Relaxed structures from a DFT study of the etch step (*Ge)(*GeH)2GeH + H2O(g) + H2O(g) → (*GeH)2GeH(OH) + *GeH + H2O(g) (H2O breaking the Ge-Ge back bond, with a second H2O as the proton's relay) on Ge(110), with one H on each top Ge atom

They can include metastable forms, forms that only their symmetry keeps from distorting, and reference structures, such as a clean host or a free molecule. Many lattices were held, and may come from another functional. Learned potentials proposed many of the starting structures, and made any amorphous part.

A slab (60 Ge, 26 H and 1 O atoms), relaxed in r2SCAN+rVV10 with the first 24 atoms held:
87
Lattice="11.9997 0 0 0 11.3135 0 0 0 27.5" pbc="T T F"
H 2 0.518 6
H 6 0.518 6
H 10 0.518 6
H 0 3.724 6
H 4 3.724 6
H 8 3.724 6
H 2 6.175 6
H 6 6.175 6
H 10 6.175 6
H 0 9.381 6
H 4 9.381 6
H 8 9.381 6
Ge 2 1.414 7.253
Ge 6 1.414 7.253
Ge 10 1.414 7.253
Ge 0 2.828 7.253
Ge 4 2.828 7.253
Ge 8 2.828 7.253
Ge 2 7.071 7.253
Ge 6 7.071 7.253
Ge 10 7.071 7.253
Ge 0 8.485 7.253
Ge 4 8.485 7.253
Ge 8 8.485 7.253
Ge 2 0.001 9.239
Ge 10.002 0.001 9.238
Ge 0 4.242 9.237
Ge 3.998 4.246 9.241
Ge 8.002 4.244 9.243
Ge 1.996 5.658 9.239
Ge 6 5.654 9.236
Ge 10.003 5.658 9.24
Ge 0.002 9.9 9.238
Ge 3.998 9.899 9.235
Ge 8.005 9.899 9.235
Ge 6.001 11.305 9.222
Ge 2.003 1.412 11.236
Ge 6.001 1.41 11.2
Ge 10.001 1.412 11.236
Ge 0.002 2.831 11.238
Ge 4.003 2.827 11.238
Ge 8 2.825 11.239
Ge 1.994 7.063 11.241
Ge 6.001 7.065 11.231
Ge 10.01 7.063 11.241
Ge 0.002 8.497 11.243
Ge 3.995 8.475 11.225
Ge 8.006 8.475 11.226
Ge 6.002 11.251 13.133
Ge 2.018 0.007 13.239
Ge 9.987 0.008 13.238
Ge 0.004 4.229 13.249
Ge 4.016 4.23 13.245
Ge 7.99 4.23 13.245
Ge 2.007 5.647 13.241
Ge 9.999 5.645 13.24
Ge 6.003 5.66 13.231
Ge 0.002 9.919 13.242
Ge 3.992 9.875 13.227
Ge 8.012 9.875 13.227
H 6.002 0.874 14.361
Ge 2.035 1.423 15.228
Ge 9.971 1.423 15.227
Ge 0.003 2.779 15.219
Ge 1.998 7.088 15.216
Ge 6.004 7.07 15.221
Ge 10.01 7.085 15.215
Ge 0.003 8.481 15.208
Ge 4.008 8.463 15.218
Ge 8.002 8.46 15.215
Ge 3.903 2.994 15.353
Ge 8.1 2.992 15.352
Ge 6 2.233 16.373
H 3.439 4.068 16.371
H 8.563 4.068 16.37
H 2.025 0.504 16.476
H 9.979 0.504 16.476
H 0.002 3.688 16.475
H 1.98 6.202 16.484
H 6.002 6.153 16.469
H 10.028 6.201 16.485
H 0.002 9.376 16.473
H 4.012 9.385 16.464
H 7.998 9.381 16.462
H 6.002 0.727 16.709
O 5.993 3.094 17.964
H 6.03 2.469 18.694

A slab (60 Ge, 26 H and 1 O atoms), relaxed in r2SCAN+rVV10 with the first 24 atoms held:
87
Lattice="11.9997 0 0 0 11.3135 0 0 0 27.5" pbc="T T F"
H 2 0.518 6
H 6 0.518 6
H 10 0.518 6
H 0 3.724 6
H 4 3.724 6
H 8 3.724 6
H 2 6.175 6
H 6 6.175 6
H 10 6.175 6
H 0 9.381 6
H 4 9.381 6
H 8 9.381 6
Ge 2 1.414 7.253
Ge 6 1.414 7.253
Ge 10 1.414 7.253
Ge 0 2.828 7.253
Ge 4 2.828 7.253
Ge 8 2.828 7.253
Ge 2 7.071 7.253
Ge 6 7.071 7.253
Ge 10 7.071 7.253
Ge 0 8.485 7.253
Ge 4 8.485 7.253
Ge 8 8.485 7.253
Ge 1.998 0.003 9.24
Ge 10.002 0.002 9.24
Ge 3.996 4.245 9.241
Ge 8.001 4.243 9.243
Ge 11.998 4.24 9.238
Ge 1.994 5.658 9.239
Ge 5.999 5.653 9.235
Ge 10.002 5.658 9.24
Ge 0 9.899 9.239
Ge 3.995 9.898 9.235
Ge 8.007 9.897 9.237
Ge 6.001 11.302 9.219
Ge 2.004 1.414 11.239
Ge 6.004 1.415 11.192
Ge 10.004 1.414 11.239
Ge 0.005 2.834 11.243
Ge 4.004 2.827 11.239
Ge 8.004 2.827 11.241
Ge 1.99 7.062 11.242
Ge 5.999 7.065 11.228
Ge 10.009 7.062 11.244
Ge -0.001 8.499 11.247
Ge 3.993 8.473 11.224
Ge 8.006 8.472 11.226
Ge 6 11.248 13.118
Ge 2.018 0.011 13.243
Ge 9.984 0.013 13.244
Ge 4.015 4.229 13.247
Ge 7.988 4.23 13.248
Ge 2.007 5.647 13.244
Ge 9.998 5.644 13.246
Ge 6.001 5.658 13.227
Ge 0 9.924 13.246
Ge 3.989 9.873 13.223
Ge 8.012 9.874 13.225
Ge 0.004 4.227 13.258
H 5.999 0.884 14.339
Ge 2.041 1.416 15.239
Ge 9.962 1.419 15.239
Ge 0.003 2.771 15.226
Ge 1.995 7.09 15.217
Ge 6 7.075 15.212
Ge 10.008 7.089 15.218
Ge 0.001 8.483 15.211
Ge 4.004 8.468 15.219
Ge 7.999 8.464 15.216
Ge 3.899 3.004 15.363
Ge 8.104 3.008 15.366
H 6.016 0.025 16.159
H 3.366 4.095 16.335
H 8.637 4.099 16.338
H 2.032 0.496 16.484
H 9.97 0.497 16.483
Ge 6.001 2.331 16.458
H 0.003 3.681 16.481
H 1.978 6.21 16.489
H 5.998 6.156 16.461
H 10.026 6.211 16.492
H 0.002 9.377 16.476
H 4.02 9.396 16.46
H 7.983 9.389 16.459
O 6.005 0.6 16.933
H 5.998 2.997 17.845

A slab (60 Ge, 26 H and 1 O atoms), relaxed in r2SCAN+rVV10 with the first 24 atoms held:
87
Lattice="11.9997 0 0 0 11.3135 0 0 0 27.5" pbc="T T F"
H 2 0.518 6
H 6 0.518 6
H 10 0.518 6
H 0 3.724 6
H 4 3.724 6
H 8 3.724 6
H 2 6.175 6
H 6 6.175 6
H 10 6.175 6
H 0 9.381 6
H 4 9.381 6
H 8 9.381 6
Ge 2 1.414 7.253
Ge 6 1.414 7.253
Ge 10 1.414 7.253
Ge 0 2.828 7.253
Ge 4 2.828 7.253
Ge 8 2.828 7.253
Ge 2 7.071 7.253
Ge 6 7.071 7.253
Ge 10 7.071 7.253
Ge 0 8.485 7.253
Ge 4 8.485 7.253
Ge 8 8.485 7.253
Ge 2 0.002 9.24
Ge 10.002 0.001 9.24
Ge -0.001 4.242 9.239
Ge 3.996 4.246 9.243
Ge 8.002 4.247 9.241
Ge 1.996 5.66 9.241
Ge 5.999 5.655 9.237
Ge 10.003 5.661 9.242
Ge 0.002 9.899 9.239
Ge 3.995 9.896 9.237
Ge 8.006 9.896 9.237
Ge 6.001 11.297 9.209
Ge 2.005 1.413 11.24
Ge 6.002 1.398 11.181
Ge 10.001 1.412 11.238
Ge 0.003 2.829 11.238
Ge 4.01 2.821 11.235
Ge 7.996 2.82 11.231
Ge 1.997 7.064 11.245
Ge 6.001 7.068 11.231
Ge 10.006 7.068 11.244
Ge 0.002 8.497 11.246
Ge 3.997 8.482 11.236
Ge 8.004 8.484 11.237
Ge 6 11.277 13.134
Ge 2.022 0.007 13.243
Ge 9.984 0.009 13.243
Ge 0.003 4.227 13.249
Ge 4.024 4.224 13.245
Ge 7.988 4.229 13.236
Ge 2.011 5.638 13.24
Ge 9.999 5.643 13.239
Ge 6.004 5.661 13.232
Ge 0.002 9.924 13.243
Ge 4.003 9.885 13.241
Ge 8.001 9.89 13.24
H 5.997 0.969 14.296
Ge 2.035 1.419 15.233
Ge 9.971 1.424 15.232
Ge 0.005 2.781 15.221
Ge 2.002 7.084 15.209
Ge 6.004 7.08 15.218
Ge 10.006 7.087 15.21
Ge 0.005 8.474 15.199
Ge 4.004 8.469 15.228
Ge 8.002 8.47 15.225
Ge 3.905 2.989 15.358
Ge 8.105 3.002 15.352
H 8.599 4.091 16.347
Ge 6.008 2.243 16.391
H 3.418 4.077 16.357
H 2.025 0.505 16.483
H 9.976 0.509 16.482
H 0.005 3.69 16.477
H 1.972 6.202 16.481
H 6.004 6.152 16.461
H 10.035 6.206 16.482
H 0.006 9.364 16.468
H 3.995 9.371 16.484
H 8.007 9.373 16.481
O 6.004 0.443 16.601
H 6.12 0.223 17.531
H 6.01 2.796 17.839
